Relaxed structures: Sb2Te2Se on SnSe2

In the stack, the two sheets are strained by up to about 3% to share a cell.

The stack (Sb14Se25Sn9Te14), relaxed in r2SCAN+rVV10:
62
Lattice="11.2692 0 0 -5.6346 9.7594 0 0 0 27.7452" pbc="T T F"
Se -0.006 2.168 6.979
Se 3.752 2.167 6.972
Se 7.517 2.16 6.974
Se -1.879 5.424 6.983
Se 1.871 5.422 6.978
Se 5.639 5.427 6.97
Se -3.754 8.682 6.981
Se 0.003 8.671 6.985
Se 3.761 8.676 6.979
Sn 0 0.001 8.584
Sn 7.512 0 8.583
Sn -1.876 3.251 8.58
Sn 1.876 3.254 8.574
Sn 5.635 3.252 8.559
Sn -3.754 6.505 8.578
Sn 0.001 6.507 8.589
Sn 3.758 6.51 8.57
Sn -1.881 9.758 8.581
Se 1.87 1.1 10.187
Se 5.614 1.086 10.176
Se 9.386 1.077 10.192
Se 0.001 4.342 10.19
Se 7.51 4.314 10.172
Se 3.764 4.352 10.16
Se -1.879 7.587 10.193
Se 1.889 7.595 10.19
Se 5.653 7.586 10.183
Te 6.768 1.102 13.733
Te -0.491 2.492 13.719
Te 7.557 5.303 13.738
Te 0.304 6.674 13.716
Te 4.318 8.077 13.726
Te -2.905 9.454 13.72
Te 3.523 3.874 13.753
Sb 0.31 0.172 15.431
Sb 4.332 1.562 15.449
Sb 8.362 2.953 15.442
Sb 1.11 4.352 15.441
Sb -2.104 7.143 15.436
Sb 1.923 8.534 15.436
Sb 5.143 5.751 15.454
Se 9.165 0.638 17.213
Se 1.922 2.027 17.215
Se 5.941 3.423 17.211
Se -1.298 4.818 17.231
Se 2.724 6.21 17.222
Se 6.746 7.605 17.217
Se -0.494 9 17.236
Sb 6.747 1.092 18.997
Sb -0.497 2.497 19.001
Sb 3.527 3.89 18.999
Sb 7.56 5.283 18.996
Sb 0.307 6.678 18.99
Sb 4.337 8.069 19.001
Sb -2.906 9.464 18.996
Te 0.308 0.169 20.706
Te 4.334 1.564 20.705
Te 8.361 2.959 20.705
Te 1.117 4.351 20.706
Te 5.139 5.747 20.705
Te -2.106 7.14 20.705
Te 1.92 8.538 20.705
